Relaxed surfaces of CuPKRb (P21/m)

Miller indices refer to the conventional cell with roughly a = 6.2 Å, b = 5.8 Å, c = 6.2 Å, beta = 107.1°. A slab's termination, or an adsorbate's site, needn't be the most stable one. Unless it was free, the lattice is the bulk crystal's, which may come from another functional.

A (10-1) slab (6 Cu, 6 K, 6 P and 6 Rb atoms), relaxed in r2SCAN+rVV10:
24
Lattice="5.7686 0 0 0 7.3868 0 0 0 29.6981" pbc="T T F"
Rb 4.326 5.564 7.751
K 1.442 2.48 8.36
P 4.326 1.587 9.734
P 1.442 5.607 9.876
Cu 0.076 7.357 9.895
Cu 2.808 7.357 9.895
K 4.326 4.586 11.197
Rb 1.442 2.549 11.752
Rb 4.326 0.692 13.072
K 1.442 5.962 13.236
P 4.326 4.883 14.576
Cu 0 3.214 14.849
Cu 2.884 3.214 14.849
P 1.442 1.544 15.122
K 4.326 0.465 16.462
Rb 1.442 5.735 16.626
Rb 4.326 3.878 17.947
K 1.442 1.841 18.501
P 4.326 0.82 19.822
Cu 2.961 6.457 19.803
Cu 5.692 6.457 19.803
P 1.442 4.84 19.964
K 4.326 3.947 21.338
Rb 1.442 0.863 21.947

A (10-1) slab (8 Cu, 8 K, 8 P and 8 Rb atoms), relaxed in r2SCAN+rVV10 with the first 12 atoms held:
32
Lattice="5.7686 0 0 0 7.3868 0 0 0 34.7332" pbc="T T F"
P 4.326 4.892 14.651
Cu 0 3.214 14.849
Cu 2.884 3.214 14.849
P 1.442 1.535 15.047
K 4.326 0.478 16.356
Rb 1.442 5.733 16.713
Rb 4.326 3.907 18.02
K 1.442 1.776 18.378
P 4.326 0.719 19.686
Cu 0 6.427 19.884
Cu 2.884 6.427 19.884
P 1.442 4.749 20.082
Rb 4.326 5.505 7.791
K 1.442 2.486 8.324
P 4.326 1.614 9.694
P 1.442 5.631 9.914
Cu 0.069 7.373 9.876
Cu 2.816 7.373 9.876
K 4.326 4.597 11.244
Rb 1.442 2.548 11.714
Rb 4.326 0.688 13.013
K 1.442 5.95 13.293
K 4.326 3.69 21.441
Rb 1.442 1.566 21.72
Rb 4.326 7.092 23.02
K 1.442 5.043 23.49
P 4.326 4.01 24.819
Cu 2.953 2.268 24.857
Cu 5.7 2.268 24.857
P 1.442 0.64 25.039
K 4.326 7.155 26.409
Rb 1.442 4.136 26.942
